Relaxed point defects in MgSnZnO4 (P4122)

Each is one defect in a periodic cell, named by the atoms that it adds and removes. Nearby atoms may have rearranged, and its site needn't be the most stable one. Unless it was free, the lattice is the bulk crystal's, which may come from another functional.

One interstitial Sn atom (Mg16O64Sn17Zn16, charge +3, atomic moments summing to 0.8 μB), loosely relaxed in r2SCAN:
113
Lattice="6.0982 6.0982 -8.6217 6.0982 -6.0982 -8.6217 -6.0982 6.0982 -8.6217" pbc="T T T"
Mg 4.686 6.04 -23.732
O 4.542 6.019 -21.657
O 4.53 3.166 -21.641
O 7.574 3.209 -21.466
Mg 6.058 4.686 -21.545
Zn 4.597 7.569 -20.454
O 2.874 4.508 -19.518
O 6.131 4.549 -19.48
Sn 7.497 3.054 -19.375
O 2.944 1.469 -19.317
O 6.192 1.507 -19.327
O 8.99 1.544 -19.338
O 2.901 7.586 -19.316
Zn 4.54 4.549 -18.326
O 1.444 2.895 -17.423
Sn 9.145 1.405 -17.263
O 7.663 2.888 -17.312
Sn 3.083 7.532 -17.263
O 1.55 8.965 -17.325
O 4.565 0.06 -17.162
O 10.656 0.055 -17.168
Sn 3.053 1.405 -17.228
Mg 6.1 1.385 -17.245
O 4.536 2.887 -17.178
Sn 0.005 4.423 -17.239
O 1.446 6.096 -17.198
O 4.544 6.146 -17.159
Mg 0.002 7.619 -17.244
Zn 1.517 10.66 -16.182
Zn 1.673 5.533 -15.256
O 3.211 1.542 -15.152
O 6.008 1.504 -15.162
O 9.256 1.47 -15.173
O -0.084 7.564 -15.176
O 3.146 7.593 -15.174
Mg 4.681 -0.012 -15.123
O -0.079 1.499 -15.146
Sn 4.703 3.051 -15.115
O -0.11 4.563 -15.126
Mg 4.744 6.077 -15.069
Sn -1.432 9.118 -15.082
O 3.198 -1.54 -15.039
O 6.004 -1.533 -15.019
Sn -1.506 2.913 -14.963
O 6.068 4.547 -15.01
Mg -1.507 6.105 -14.999
O -0.071 10.612 -15.015
O 3.29 4.578 -14.926
Zn 1.532 1.541 -14.015
Zn 7.59 1.506 -14.018
Zn 1.491 7.77 -13.967
O 1.547 5.961 -13.082
O 4.523 -2.895 -13.025
Mg 6.106 -1.459 -13.009
Sn 2.961 -1.446 -13.012
Sn 9.14 -1.434 -12.978
O 4.624 3.208 -13.022
O -1.502 5.988 -12.991
O 4.609 6.031 -12.983
O 7.608 -2.92 -12.92
O 1.493 -0.064 -12.885
O 7.603 -0.111 -12.876
O -1.508 3.178 -12.948
Mg -0.004 4.638 -12.861
Sn -3.039 4.664 -12.889
Sn 3.14 4.652 -12.854
Mg 6.143 4.684 -12.945
O 4.555 -0.14 -12.775
O 1.579 3.203 -12.842
O 7.669 3.165 -12.849
Zn 4.607 1.671 -11.894
Zn -1.49 7.605 -11.849
Sn 7.607 -3.188 -10.905
O 2.81 -1.517 -10.939
Mg 7.608 0.008 -10.869
O 6.171 4.514 -10.853
Mg 1.358 -0.019 -10.799
Sn 1.42 3.035 -10.772
Sn 7.534 3.02 -10.786
O -3.189 4.513 -10.831
O 0.095 4.567 -10.849
O 2.902 4.556 -10.827
Mg 1.42 6.088 -10.751
O 6.179 -4.6 -10.722
O 6.216 -1.537 -10.734
O 0.08 1.522 -10.682
O 2.951 1.502 -10.692
O 6.186 1.467 -10.69
Zn 4.433 -0.58 -10.603
Zn -1.511 4.574 -9.687
Zn 4.584 4.562 -9.686
O 1.557 0.049 -8.708
O 4.657 -0.002 -8.666
O 1.538 2.89 -8.704
O -4.556 6.153 -8.7
O 1.535 6.158 -8.707
Mg 6.099 -4.783 -8.623
Mg 0.001 1.382 -8.622
Sn 3.02 1.432 -8.602
O -1.535 2.891 -8.54
O 4.552 2.867 -8.543
O 4.659 -3.202 -8.444
Zn 1.513 4.574 -7.558
Zn 1.562 -1.549 -7.542
O -0.078 1.522 -6.561
O 3.201 1.488 -6.55
Sn -1.422 3.032 -6.472
O 3.193 4.513 -6.415
O 3.226 -1.59 -6.348
Zn 1.505 1.471 -5.413
O 1.56 -0.079 -4.211
Zn -1.53 1.538 -3.232
Mg 1.414 -0.058 -2.135

O in place of one Mg atom (Mg15O65Sn16Zn16, charge +2), loosely relaxed in r2SCAN:
112
Lattice="6.0982 6.0982 -8.6217 6.0982 -6.0982 -8.6217 -6.0982 6.0982 -8.6217" pbc="T T T"
O 5.995 4.561 -23.576
Mg 4.697 6.115 -23.571
O 4.53 3.18 -21.599
O 4.549 6.013 -21.574
O 7.636 3.198 -21.473
Sn 3.031 4.659 -21.518
Mg 6.084 4.684 -21.511
O 2.872 4.543 -19.457
O 6.155 4.581 -19.475
Sn 7.482 3.065 -19.404
O 2.82 1.5 -19.277
O 6.168 1.519 -19.304
O 9.014 1.561 -19.308
O 2.913 7.651 -19.327
Zn 4.556 4.602 -18.33
O 7.756 0.099 -17.314
Sn 9.149 1.566 -17.25
O 7.603 2.93 -17.325
O 1.614 2.984 -17.313
O 1.535 6.194 -17.331
Sn 3.06 7.524 -17.25
O 1.545 9.012 -17.342
O 11.037 -0.013 -17.192
O 4.443 0.099 -17.176
Mg 6.099 1.399 -17.245
Sn 3.049 1.565 -17.237
O 4.596 2.93 -17.166
O 4.567 6.183 -17.163
Zn 1.556 4.62 -16.156
Zn 1.493 10.394 -15.971
O 6.032 1.52 -15.186
O 9.382 1.497 -15.212
O 3.185 1.559 -15.182
O -0.069 7.662 -15.169
O 3.188 7.67 -15.174
Mg 4.654 0.011 -15.097
Sn -1.34 3.067 -15.145
Sn 4.716 3.064 -15.087
Mg -1.401 6.107 -15.092
Mg 4.693 6.113 -15.101
Sn -1.455 9.137 -15.054
O 3.173 -1.535 -15.008
O 6.015 -1.508 -15.034
O 9.316 -1.512 -14.999
O -0.042 1.498 -14.993
O -0.036 4.589 -15.002
O 3.224 4.561 -15.015
O 6.043 4.582 -15.013
Zn 1.599 1.549 -13.951
Zn 7.646 1.499 -14.034
Zn 1.523 7.615 -14
O 4.543 -2.883 -13.024
O 4.551 -0.063 -13.032
O -1.517 3.192 -13.045
O 4.566 3.2 -13.017
Sn 3.058 4.685 -12.952
Mg 6.117 4.686 -12.978
O -1.53 6.028 -13.013
O 4.573 6.034 -13.023
Sn 3.044 -1.414 -12.914
Mg 6.095 -1.398 -12.946
O 7.633 -0.07 -12.856
O 7.671 3.181 -12.891
Mg 0.009 4.7 -12.921
O 7.62 -2.907 -12.822
O 1.53 -0.067 -12.845
O 1.56 3.216 -12.844
O 1.552 6.036 -12.836
Zn -1.508 1.547 -11.85
Zn 4.58 1.518 -11.869
Zn 4.503 7.648 -11.915
Zn -1.545 7.596 -11.835
O 2.879 -1.541 -10.852
O 6.138 -1.509 -10.866
O -3.213 4.585 -10.87
O 2.93 4.562 -10.859
O 6.207 4.562 -10.913
Mg 1.409 0.012 -10.768
Mg 7.504 0.009 -10.777
Sn 7.557 3.04 -10.816
Sn 1.42 3.063 -10.768
O 0.087 4.591 -10.833
Mg 1.449 6.108 -10.772
Sn 7.444 -3.03 -10.72
O 0.08 1.55 -10.691
O 2.914 1.57 -10.695
O 6.172 1.565 -10.701
Zn 4.61 4.291 -9.9
Zn 4.547 -1.482 -9.71
Zn -1.543 4.579 -9.714
O 1.532 0.083 -8.704
O 1.557 2.921 -8.695
O -4.922 6.086 -8.678
O 6.101 -5.32 -8.627
O 4.49 -3.118 -8.553
Mg 0.001 1.426 -8.623
Sn 3.044 1.424 -8.617
Mg 6.1 1.42 -8.624
O -1.554 2.923 -8.552
O 4.568 0.094 -8.538
O 4.557 2.912 -8.527
Zn 1.545 -1.496 -7.536
Zn 1.547 4.578 -7.533
O -0.075 1.552 -6.555
O 3.19 1.551 -6.542
Sn -1.416 3.062 -6.479
O 3.231 -1.557 -6.414
Zn 1.514 1.549 -5.396
Sn 3.073 -1.44 -4.353
O 1.555 -0.085 -4.295
Mg 1.409 0.016 -2.296
O 0.045 1.497 -2.25

O in place of one Mg atom (Mg15O65Sn16Zn16, charge -2), loosely relaxed in r2SCAN:
112
Lattice="6.0982 6.0982 -8.6217 6.0982 -6.0982 -8.6217 -6.0982 6.0982 -8.6217" pbc="T T T"
Mg 4.773 6.124 -23.813
O 6.04 4.54 -23.629
O 4.56 3.173 -21.648
Mg 6.096 4.697 -21.565
O 4.533 5.968 -21.603
O 7.64 3.176 -21.487
O 2.885 4.556 -19.502
O 6.16 4.556 -19.481
O 6.152 1.523 -19.354
O 8.975 1.53 -19.381
Sn 7.503 3.035 -19.402
O 2.923 7.639 -19.353
O 2.883 1.533 -19.338
Zn 4.53 4.534 -18.341
O 7.611 0.098 -17.359
O 1.739 3.056 -17.375
O 1.548 8.983 -17.35
Mg 6.087 1.415 -17.266
Sn 9.217 1.408 -17.308
O 7.59 2.876 -17.345
O 1.537 6.186 -17.344
Sn 3.058 7.522 -17.274
O 4.562 0.095 -17.165
Sn 2.964 1.414 -17.241
O 4.57 2.885 -17.174
O 4.566 6.165 -17.187
Zn 7.648 4.539 -16.219
Zn 1.525 4.574 -16.182
Zn 1.523 10.666 -16.176
O -0.069 1.712 -15.828
O 3.231 1.54 -15.155
O 6.04 1.532 -15.172
O 9.342 1.548 -15.193
Sn -1.433 3.094 -15.213
O -0.072 7.636 -15.186
O 3.201 7.644 -15.191
Mg 4.698 0 -15.115
Sn 4.699 3.053 -15.124
Mg -1.419 6.116 -15.099
Mg 4.688 6.095 -15.115
Sn -1.428 9.152 -15.1
O 3.209 -1.556 -15.009
O 9.287 -1.57 -15.005
O 6.04 -1.534 -15.038
O -0.073 4.591 -15.026
O 3.209 4.557 -15.02
O 6.04 4.571 -15.038
O -0.031 1.341 -14.347
Zn 7.674 1.516 -14.06
Zn 1.52 7.621 -14.023
Zn 1.802 1.506 -13.83
O -1.563 3.223 -13.082
O 4.569 6.02 -13.052
O 4.571 -2.91 -13.046
Mg 6.116 -1.414 -12.957
O 4.564 -0.081 -13.031
O 4.559 3.186 -13.036
Mg -0.012 4.669 -12.964
Mg 6.109 4.679 -12.962
O -1.532 6.034 -13.033
O 7.628 -2.898 -12.869
Sn 3.071 -1.471 -12.93
Sn 9.132 -1.452 -12.938
O 7.631 -0.067 -12.882
O 7.641 3.184 -12.89
Sn 3.06 4.685 -12.948
O 1.528 6.018 -12.879
O 1.588 -0.128 -12.787
O 1.58 3.221 -12.84
Zn -1.502 1.535 -11.958
Zn 4.596 1.519 -11.872
Zn -1.567 7.619 -11.854
Zn 4.556 7.621 -11.884
O 2.892 -1.561 -10.868
O 6.163 -1.506 -10.89
O -3.183 4.527 -10.902
O 6.164 4.526 -10.905
O 0.06 4.562 -10.88
O 2.895 4.56 -10.88
Mg 1.418 -0.02 -10.774
Mg 7.529 -0.01 -10.802
Sn 7.542 3.043 -10.81
Sn 1.424 3.063 -10.777
Mg 1.4 6.103 -10.795
Sn 7.465 -3.074 -10.747
O 0.083 1.538 -10.732
O 6.186 1.529 -10.719
O 2.912 1.551 -10.712
Zn 4.569 -1.483 -9.748
Zn -1.556 4.625 -9.715
Zn 4.586 4.554 -9.738
O -4.422 6.013 -8.766
O 1.537 0.079 -8.724
Mg -0.002 1.409 -8.65
O 1.543 2.909 -8.71
O 4.274 -3.002 -8.603
O 4.57 0.098 -8.557
Sn 3.051 1.432 -8.628
Mg 6.105 1.421 -8.64
O -1.536 2.908 -8.575
O 4.564 2.883 -8.557
O 4.382 5.988 -8.532
Zn 1.571 4.627 -7.576
O -0.07 1.531 -6.573
O 3.185 1.548 -6.554
Sn -1.41 3.052 -6.502
O 3.178 -1.491 -6.411
Zn 1.513 1.528 -5.365
Sn 3.048 -1.417 -4.343
O 1.53 -0.087 -4.248
O 0.07 1.53 -2.266
Mg 1.332 0.017 -2.107

O in place of one Mg atom (Mg15O65Sn16Zn16, charge -4), loosely relaxed in r2SCAN:
112
Lattice="6.0982 6.0982 -8.6217 6.0982 -6.0982 -8.6217 -6.0982 6.0982 -8.6217" pbc="T T T"
Mg 4.737 6.165 -23.748
O 6.02 4.56 -23.625
O 4.548 3.172 -21.638
O 4.538 5.972 -21.641
O 7.606 3.154 -21.479
Mg 6.063 4.665 -21.543
O 6.103 4.517 -19.47
O 2.851 4.627 -19.503
Sn 7.454 2.998 -19.377
O 2.859 1.525 -19.315
O 8.953 1.492 -19.344
O 2.921 7.66 -19.34
Zn 4.41 4.405 -18.259
O 7.428 2.764 -17.352
O 2.384 3.242 -17.377
O 1.518 6.22 -17.364
Sn 3.088 1.375 -17.252
Sn 3.065 7.485 -17.267
O 1.563 8.998 -17.326
Mg 6.102 1.289 -17.246
Sn 9.112 1.374 -17.236
O 4.559 6.112 -17.168
O 4.592 -0.018 -17.138
O 10.54 -0.008 -17.137
O 4.773 2.763 -17.136
Zn 1.421 4.555 -16.248
Sn -1.208 3.125 -15.444
O 9.342 1.525 -15.173
O 3.189 7.596 -15.175
O -0.073 7.667 -15.165
Mg 4.682 -0.043 -15.07
O 6.057 1.441 -15.116
O 3.248 1.491 -15.145
Sn 4.747 3.001 -15.111
Mg 4.713 6.03 -15.101
Sn -1.445 9.165 -15.094
O 9.268 -1.577 -14.994
O -0.073 1.552 -14.98
O 3.265 4.516 -14.992
O 6.101 4.517 -15.022
Mg -1.408 6.131 -15.027
O -0.022 4.688 -14.882
Zn 1.563 1.497 -14.027
Zn 7.718 1.516 -14.048
Zn 1.51 7.578 -13.997
O -1.513 3.192 -13.054
O 4.521 -2.943 -13.029
Mg 6.119 -1.46 -12.956
O 4.542 -0.116 -13.022
O 4.596 3.153 -13.01
Sn -3.001 4.623 -12.965
Sn 3.074 4.627 -12.952
O -1.524 6.032 -12.964
O 4.581 5.989 -13.019
Sn 3.031 -1.471 -12.919
Sn 9.103 -1.474 -12.904
O 7.626 -0.066 -12.904
O 7.653 3.17 -12.855
Mg -0.016 4.639 -12.913
Mg 6.138 4.663 -12.949
O 7.616 -2.905 -12.814
O 1.524 -0.111 -12.848
O 1.582 3.155 -12.841
O 1.562 5.981 -12.845
Zn -1.51 1.534 -11.978
Zn 4.591 1.48 -11.87
Zn -1.618 7.616 -11.821
Zn 4.539 7.598 -11.842
O 6.124 -1.41 -10.989
O 2.839 -1.582 -10.879
O -3.163 4.522 -10.873
O 0.088 4.508 -10.85
O 2.915 4.505 -10.872
O 6.178 4.561 -10.867
Mg 1.39 -0.067 -10.766
Mg 7.51 0.031 -10.842
Sn 1.441 3.001 -10.783
Sn 7.544 3.071 -10.781
Mg 1.422 6.055 -10.796
O 0.045 7.538 -10.754
O 0.076 1.496 -10.709
O 2.914 1.499 -10.688
O 6.176 1.568 -10.702
Sn 7.307 -2.973 -10.422
Zn -1.535 4.534 -9.713
Zn 4.59 4.607 -9.698
Zn 4.678 -1.547 -9.623
O 1.546 0.02 -8.701
O 1.533 2.851 -8.702
O -4.437 6.088 -8.732
O 1.51 6.077 -8.728
O 6.098 -2.572 -8.624
Mg 0.001 1.339 -8.622
Sn 3.046 1.389 -8.592
Mg 6.099 1.44 -8.623
O 3.71 -2.852 -8.486
O 4.586 0.119 -8.505
O -1.527 2.853 -8.546
O 4.543 2.905 -8.547
Zn 1.698 -1.691 -7.611
Zn -4.586 4.602 -7.552
Zn 1.541 4.53 -7.532
O -0.071 1.495 -6.536
O 3.18 1.559 -6.522
Sn -1.437 2.997 -6.466
O 3.253 -1.469 -6.362
O -2.911 4.504 -6.378
O -0.085 4.506 -6.398
Zn 1.512 1.534 -5.266
O 1.565 -0.126 -4.225
O 0.078 1.552 -2.266
Mg 1.365 0.066 -2.122

O in place of one Mg atom (Mg15O65Sn16Zn16, charge +1, atomic moments summing to 0.9 μB), loosely relaxed in r2SCAN:
112
Lattice="6.0982 6.0982 -8.6217 6.0982 -6.0982 -8.6217 -6.0982 6.0982 -8.6217" pbc="T T T"
O 6.007 4.559 -23.566
Mg 4.719 6.126 -23.58
O 4.533 3.178 -21.598
O 4.549 6.005 -21.566
O 7.635 3.191 -21.466
Sn 3.03 4.662 -21.523
Mg 6.085 4.68 -21.505
O 2.869 4.545 -19.459
O 6.162 4.569 -19.461
Sn 7.498 3.054 -19.396
O 2.832 1.503 -19.279
O 6.173 1.515 -19.301
O 9.023 1.555 -19.311
O 2.911 7.652 -19.328
Zn 4.549 4.588 -18.326
O 7.758 0.093 -17.312
Sn 9.172 1.547 -17.256
O 7.613 2.917 -17.321
O 1.612 2.992 -17.323
O 1.533 6.196 -17.333
Sn 3.057 7.529 -17.253
O 1.542 9.014 -17.342
O 10.995 -0.019 -17.171
O 4.442 0.093 -17.176
Mg 6.1 1.39 -17.245
Sn 3.026 1.546 -17.235
O 4.586 2.916 -17.168
O 4.566 6.181 -17.169
Zn 1.552 4.616 -16.161
Zn 1.487 10.456 -16.014
O 6.027 1.515 -15.189
O 9.368 1.502 -15.212
O 3.179 1.555 -15.179
O -0.067 7.659 -15.168
O 3.185 7.663 -15.176
Mg 4.644 0.01 -15.099
Sn -1.333 3.06 -15.132
Sn 4.704 3.055 -15.093
Mg -1.4 6.106 -15.088
Mg 4.691 6.107 -15.106
Sn -1.446 9.142 -15.053
O 3.166 -1.534 -15.016
O 6.008 -1.506 -15.043
O 9.321 -1.514 -15.003
O -0.033 4.597 -14.996
O 3.219 4.555 -15.018
O 6.039 4.57 -15.028
O -0.061 1.513 -14.923
Zn 7.649 1.503 -14.044
Zn 1.524 7.616 -13.999
Zn 1.591 1.543 -13.93
O 4.541 -2.878 -13.041
Mg 6.093 -1.395 -12.953
O 4.546 -0.064 -13.033
O -1.521 3.208 -13.024
O 4.566 3.191 -13.023
Mg 6.117 4.68 -12.985
O -1.528 6.033 -13.009
O 4.57 6.02 -13.044
Sn 3.043 -1.422 -12.919
O 7.63 -0.065 -12.859
O 7.667 3.178 -12.892
Mg 0.01 4.704 -12.914
Sn 3.061 4.676 -12.949
O 7.623 -2.89 -12.845
O 1.534 -0.078 -12.824
O 1.562 3.222 -12.827
O 1.557 6.034 -12.834
Zn -1.508 1.548 -11.863
Zn 4.579 1.517 -11.868
Zn 4.512 7.641 -11.938
Zn -1.548 7.601 -11.825
O 2.884 -1.543 -10.85
O 6.137 -1.501 -10.872
O -3.218 4.585 -10.866
O 2.937 4.564 -10.852
O 6.195 4.559 -10.924
Mg 1.411 0.009 -10.762
Mg 7.503 0.008 -10.78
Sn 7.549 3.044 -10.815
Sn 1.428 3.063 -10.758
O 0.094 4.593 -10.824
Mg 1.459 6.109 -10.768
Sn 7.437 -3.038 -10.736
O 0.082 1.552 -10.691
O 2.918 1.566 -10.691
O 6.17 1.561 -10.7
Zn 4.617 4.354 -9.856
Zn 4.551 -1.484 -9.708
Zn -1.546 4.583 -9.72
O 1.536 0.083 -8.698
O 1.555 2.92 -8.688
O -4.887 6.079 -8.699
O 6.1 -5.311 -8.627
Mg 0.002 1.422 -8.623
Sn 3.046 1.429 -8.614
Mg 6.1 1.424 -8.623
O -1.55 2.921 -8.559
O 4.49 -3.108 -8.546
O 4.57 0.097 -8.535
O 4.561 2.915 -8.526
Zn 1.553 -1.51 -7.541
Zn 1.548 4.582 -7.527
O -0.077 1.552 -6.555
O 3.192 1.553 -6.539
Sn -1.424 3.062 -6.488
O 3.234 -1.554 -6.409
Zn 1.512 1.548 -5.384
Sn 3.072 -1.436 -4.346
O 1.553 -0.093 -4.302
Mg 1.385 0.027 -2.289
O 0.066 1.514 -2.323

O in place of one Mg atom (Mg15O65Sn16Zn16, charge -1, atomic moments summing to 0.9 μB), loosely relaxed in r2SCAN:
112
Lattice="6.0982 6.0982 -8.6217 6.0982 -6.0982 -8.6217 -6.0982 6.0982 -8.6217" pbc="T T T"
Mg 4.626 6.039 -23.764
O 6.017 4.555 -23.631
O 4.557 3.184 -21.641
Mg 6.092 4.688 -21.566
O 4.546 6.007 -21.647
O 7.635 3.182 -21.491
O 2.885 4.553 -19.492
O 6.155 4.561 -19.491
O 6.157 1.52 -19.35
O 8.973 1.533 -19.384
Sn 7.496 3.043 -19.409
O 2.886 1.544 -19.336
O 2.919 7.64 -19.346
Zn 4.537 4.536 -18.338
O 7.64 0.089 -17.355
Sn 2.988 1.401 -17.251
Mg 6.1 1.41 -17.264
Sn 9.215 1.417 -17.325
O 7.601 2.875 -17.348
O 1.715 3.026 -17.346
O 1.538 6.182 -17.334
Sn 3.058 7.52 -17.266
O 1.548 8.98 -17.343
O 4.581 0.09 -17.166
O 4.57 2.882 -17.176
O 4.565 6.161 -17.183
O 10.55 -0.044 -17.128
Zn 7.619 4.546 -16.217
Zn 1.551 4.582 -16.181
Zn 1.517 10.663 -16.173
O 0.014 1.684 -15.962
O 3.239 1.538 -15.163
O 6.046 1.53 -15.174
O 9.357 1.544 -15.197
O -0.067 7.63 -15.178
O 3.202 7.641 -15.185
Mg 4.698 -0.004 -15.112
Sn 4.703 3.053 -15.121
Mg -1.417 6.119 -15.098
Mg 4.688 6.097 -15.109
Sn -1.426 9.138 -15.092
O 3.202 -1.557 -15.007
O 9.271 -1.577 -15.001
O 6.032 -1.533 -15.026
O -0.085 4.538 -15.048
O 3.21 4.551 -15.014
O 6.036 4.571 -15.028
O 0.032 1.379 -14.588
Zn 7.651 1.525 -14.036
Zn 1.533 7.617 -14.019
Zn 1.867 1.5 -13.799
O -1.561 3.203 -13.112
O 4.562 -2.905 -13.042
O 4.554 -0.073 -13.025
O 4.555 3.181 -13.035
Mg -0.01 4.656 -12.968
Mg 6.109 4.687 -12.953
O -1.524 6.025 -13.036
O 4.567 6.02 -13.048
O 7.634 -2.891 -12.856
Sn 3.065 -1.464 -12.936
Mg 6.111 -1.413 -12.95
Sn 9.136 -1.447 -12.924
O 7.639 -0.065 -12.875
O 1.572 3.197 -12.852
O 7.646 3.19 -12.884
Sn 3.067 4.682 -12.942
O 1.527 6.002 -12.886
O 1.565 -0.114 -12.809
Zn -1.52 1.547 -11.919
Zn 4.606 1.522 -11.859
Zn -1.56 7.617 -11.853
Zn 4.562 7.624 -11.889
O 2.884 -1.553 -10.876
O 6.166 -1.503 -10.884
O -3.172 4.521 -10.896
O 6.164 4.532 -10.895
O 0.062 4.556 -10.886
O 2.905 4.555 -10.872
Mg 1.412 -0.016 -10.774
Mg 7.529 -0.007 -10.792
Sn 1.423 3.06 -10.772
Sn 7.54 3.051 -10.799
Mg 1.4 6.097 -10.803
Sn 7.451 -3.077 -10.737
O 0.079 1.539 -10.731
O 6.19 1.532 -10.711
O 2.909 1.553 -10.712
Zn 4.564 -1.466 -9.762
Zn -1.55 4.612 -9.71
Zn 4.604 4.573 -9.713
O -4.404 6.006 -8.767
O 1.534 0.077 -8.724
O 1.541 2.905 -8.708
O 4.282 -2.998 -8.604
O 4.569 0.098 -8.552
Mg -0.004 1.408 -8.644
Sn 3.048 1.429 -8.627
Mg 6.107 1.422 -8.636
O -1.538 2.904 -8.569
O 4.557 2.895 -8.549
Zn 1.535 4.605 -7.568
Sn 4.586 -2.972 -6.608
O -0.069 1.533 -6.568
O 3.188 1.547 -6.55
Sn -1.413 3.05 -6.495
O 3.154 -1.475 -6.401
Zn 1.51 1.533 -5.359
Sn 3.042 -1.405 -4.321
O 1.53 -0.078 -4.238
O 0.062 1.531 -2.25
Mg 1.329 0.022 -2.103

O in place of one Mg atom (Mg15O65Sn16Zn16, charge -3, atomic moments summing to 0.9 μB), loosely relaxed in r2SCAN:
112
Lattice="6.0982 6.0982 -8.6217 6.0982 -6.0982 -8.6217 -6.0982 6.0982 -8.6217" pbc="T T T"
Mg 4.754 6.135 -23.749
O 6.033 4.539 -23.616
O 4.561 3.166 -21.627
O 4.555 5.972 -21.631
O 7.629 3.164 -21.468
Mg 6.086 4.665 -21.544
O 6.145 4.534 -19.472
O 2.882 4.591 -19.488
Sn 7.494 3.015 -19.372
O 2.861 1.523 -19.313
O 8.963 1.496 -19.337
O 2.921 7.642 -19.339
Zn 4.497 4.467 -18.296
O 1.52 6.193 -17.351
O 7.504 2.812 -17.329
O 2.191 3.177 -17.345
Sn 3.056 7.49 -17.264
O 1.554 8.982 -17.33
Mg 6.1 1.345 -17.245
Sn 3.056 1.355 -17.246
Sn 9.145 1.355 -17.244
O 4.695 2.813 -17.16
O 4.562 6.131 -17.166
O 4.596 0.009 -17.149
O 10.547 -0.044 -17.125
Zn 7.706 4.467 -16.195
Zn 1.436 4.575 -16.188
Zn 1.51 10.677 -16.174
Sn -1.279 3.075 -15.299
O 3.237 1.497 -15.152
O 9.34 1.523 -15.176
O -0.075 7.643 -15.164
O 3.188 7.608 -15.176
Mg 4.693 -0.03 -15.08
O 6.045 1.479 -15.138
Sn 4.707 3.016 -15.118
Mg 4.694 6.055 -15.095
Sn -1.437 9.15 -15.084
O 3.194 -1.579 -15.005
O 9.278 -1.583 -14.988
O -0.074 1.534 -14.958
O 3.225 4.531 -14.996
O 6.057 4.535 -15.019
Mg -1.421 6.112 -15.043
O -0.048 4.653 -14.897
Zn 7.699 1.513 -14.052
Zn 1.567 1.51 -14.008
Zn 1.512 7.596 -13.996
O -1.528 3.19 -13.053
O 4.536 -2.927 -13.031
Mg 6.126 -1.442 -12.96
O 4.559 -0.101 -13.024
O 4.572 3.165 -13.022
Sn -3.025 4.629 -12.964
O -1.541 6.027 -12.974
O 4.564 5.999 -13.024
Sn 3.046 -1.456 -12.925
Sn 9.129 -1.47 -12.905
O 7.644 -0.071 -12.894
O 7.641 3.166 -12.863
Sn 3.058 4.644 -12.944
Mg -0.023 4.656 -12.908
Mg 6.116 4.665 -12.946
O 7.631 -2.907 -12.814
O 1.54 -0.101 -12.844
O 1.568 3.172 -12.837
O 1.544 5.997 -12.845
Zn -1.504 1.527 -11.954
Zn 4.589 1.499 -11.873
Zn 4.535 7.609 -11.859
Zn -1.597 7.612 -11.815
O 6.151 -1.446 -10.97
O 2.878 -1.568 -10.874
O -3.176 4.515 -10.881
O 0.079 4.521 -10.851
O 2.909 4.52 -10.864
O 6.168 4.539 -10.875
Mg 1.409 -0.044 -10.773
Mg 7.524 0.012 -10.825
Sn 1.439 3.016 -10.774
Sn 7.539 3.051 -10.785
Mg 1.409 6.067 -10.788
O 0.08 1.507 -10.706
O 2.914 1.51 -10.691
O 6.177 1.543 -10.705
O 0.057 7.577 -10.73
Sn 7.382 -3.024 -10.57
Zn 4.666 -1.524 -9.68
Zn -1.544 4.547 -9.714
Zn 4.593 4.579 -9.695
O 1.542 0.034 -8.702
O 1.538 2.865 -8.696
O -4.445 6.055 -8.743
O 1.506 6.108 -8.719
O 6.099 -2.703 -8.622
Mg 0.002 1.36 -8.623
Sn 3.047 1.393 -8.602
Mg 6.1 1.423 -8.623
O -1.534 2.865 -8.55
O 3.909 -2.92 -8.522
O 4.583 0.094 -8.517
O 4.55 2.884 -8.54
Zn 1.548 4.548 -7.532
O -0.074 1.508 -6.539
O 3.182 1.544 -6.527
Sn -1.434 3.015 -6.472
O 3.222 -1.507 -6.38
O -0.075 4.521 -6.395
Zn 1.508 1.528 -5.29
O 1.548 -0.126 -4.237
O 0.078 1.533 -2.286
Mg 1.349 0.036 -2.12
